Relaxed crystal structures

NaLaCu2P2 (P-3m1), relaxed in r2SCAN:
{"group": "P-3m1", "cell": {"a": 4.057, "c": 8.031}, "sites": [["Na", "1a", 0, 0, 0], ["La", "1b", 0, 0, 0.5], ["Cu", "2d", "1/3", "2/3", 0.2389], ["P", "2d", "1/3", "2/3", 0.7425]]}

CuSiP2 (I-42d), relaxed in r2SCAN:
{"group": "I-42d", "cell": {"a": 5.259, "c": 10.256}, "sites": [["Cu", "4a", 0, 0, 0], ["Si", "4b", 0, 0, 0.5], ["P", "8d", 0.2485, 0.25, 0.125]]}

HfCuSiP (P4/nmm), relaxed in r2SCAN:
{"group": "P4/nmm", "origin": 2, "cell": {"a": 3.551, "c": 9.45}, "sites": [["Hf", "2c", 0.25, 0.25, 0.2265], ["Cu", "2b", 0.75, 0.25, 0.5], ["Si", "2a", 0.75, 0.25, 0], ["P", "2c", 0.25, 0.25, 0.6728]]}

ScCuBeP2 (P3m1), relaxed in r2SCAN:
{"group": "P3m1", "cell": {"a": 3.738, "c": 6.166}, "sites": [["Sc", "1a", 0, 0, 0], ["Cu", "1b", "1/3", "2/3", 0.6415], ["Be", "1c", "2/3", "1/3", 0.3894], ["P", "1b", "1/3", "2/3", 0.2687], ["P", "1c", "2/3", "1/3", 0.7576]]}

ScCuP2 (P21/m), relaxed in r2SCAN:
{"group": "P2_1/m", "cell": {"a": 3.592, "b": 3.577, "c": 9.388, "beta": 88.95}, "sites": [["Sc", "2e", 0.2636, 0.25, 0.2292], ["Cu", "2e", 0.7497, 0.25, 0.5003], ["P", "2e", 0.7888, 0.25, 0.002], ["P", "2e", 0.2415, 0.25, 0.6671]]}

YCuP2 (P21/m), relaxed in r2SCAN:
{"group": "P2_1/m", "cell": {"a": 3.757, "b": 3.717, "c": 9.76, "beta": 88.51}, "sites": [["Y", "2e", 0.2674, 0.25, 0.2347], ["Cu", "2e", 0.7501, 0.25, 0.5003], ["P", "2e", 0.8104, 0.25, 0.0037], ["P", "2e", 0.2402, 0.25, 0.6528]]}
